Relaxed structures: ScSbO4

In ScSbO4, every Sb atom was replaced by P or As. Each began in the structure of ScSbO4, and the atoms and the lattice relaxed within its symmetry.

ScSbO4 (Cmmm), relaxed in WC (GPAW):
{"group": "Cmmm", "cell": {"a": 6.585, "b": 6.866, "c": 3.133}, "sites": [["O", "4h", 0.2039, 0, 0.5], ["O", "4i", 0, 0.3119, 0], ["Sb", "2c", 0, 0.5, 0.5], ["Sc", "2a", 0, 0, 0]]}

ScSbO4 (Cmmm), relaxed in LAK (VASP):
{"group": "Cmmm", "cell": {"a": 6.639, "b": 6.902, "c": 3.155}, "sites": [["O", "4h", 0.2061, 0, 0.5], ["O", "4i", 0, 0.3139, 0], ["Sb", "2c", 0, 0.5, 0.5], ["Sc", "2a", 0, 0, 0]]}

ScPO4 (Cmmm), unstable to distortion according to a learned potential, relaxed in WC (GPAW):
{"group": "Cmmm", "cell": {"a": 6.219, "b": 6.583, "c": 2.803}, "sites": [["O", "4h", 0.2334, 0, 0.5], ["O", "4i", 0, 0.326, 0], ["P", "2c", 0, 0.5, 0.5], ["Sc", "2a", 0, 0, 0]]}

ScAsO4 (Cmmm), relaxed in PBEsol (Quantum ESPRESSO):
{"group": "Cmmm", "cell": {"a": 6.402, "b": 6.751, "c": 2.966}, "sites": [["As", "2c", 0, 0.5, 0.5], ["O", "4h", 0.217, 0, 0.5], ["O", "4i", 0, 0.3187, 0], ["Sc", "2a", 0, 0, 0]]}

ScAsO4 (Cmmm), relaxed in WC (GPAW):
{"group": "Cmmm", "cell": {"a": 6.394, "b": 6.738, "c": 2.961}, "sites": [["As", "2c", 0, 0.5, 0.5], ["O", "4h", 0.2177, 0, 0.5], ["O", "4i", 0, 0.3189, 0], ["Sc", "2a", 0, 0, 0]]}

ScAsO4 (Cmmm), relaxed in LAK (VASP):
{"group": "Cmmm", "cell": {"a": 6.414, "b": 6.762, "c": 2.981}, "sites": [["As", "2c", 0, 0.5, 0.5], ["O", "4h", 0.2211, 0, 0.5], ["O", "4i", 0, 0.321, 0], ["Sc", "2a", 0, 0, 0]]}

ScPO4 (Cmmm), held on the lattice of ScSbO4, relaxed in r2SCAN (VASP):
{"group": "Cmmm", "cell": {"a": 6.611, "b": 6.887, "c": 3.138}, "sites": [["O", "4h", 0.2427, 0, 0.5], ["O", "4i", 0, 0.3264, 0], ["P", "2c", 0, 0.5, 0.5], ["Sc", "2a", 0, 0, 0]]}

ScPO4 (Cmmm), held on the lattice of ScSbO4, relaxed in PBEsol (Quantum ESPRESSO):
{"group": "Cmmm", "cell": {"a": 6.601, "b": 6.886, "c": 3.143}, "sites": [["O", "4h", 0.2398, 0, 0.5], ["O", "4i", 0, 0.3263, 0], ["P", "2c", 0, 0.5, 0.5], ["Sc", "2a", 0, 0, 0]]}

ScPO4 (Cmmm), held on the lattice of ScSbO4, relaxed in WC (GPAW):
{"group": "Cmmm", "cell": {"a": 6.585, "b": 6.866, "c": 3.132}, "sites": [["O", "4h", 0.2383, 0, 0.5], ["O", "4i", 0, 0.3262, 0], ["P", "2c", 0, 0.5, 0.5], ["Sc", "2a", 0, 0, 0]]}
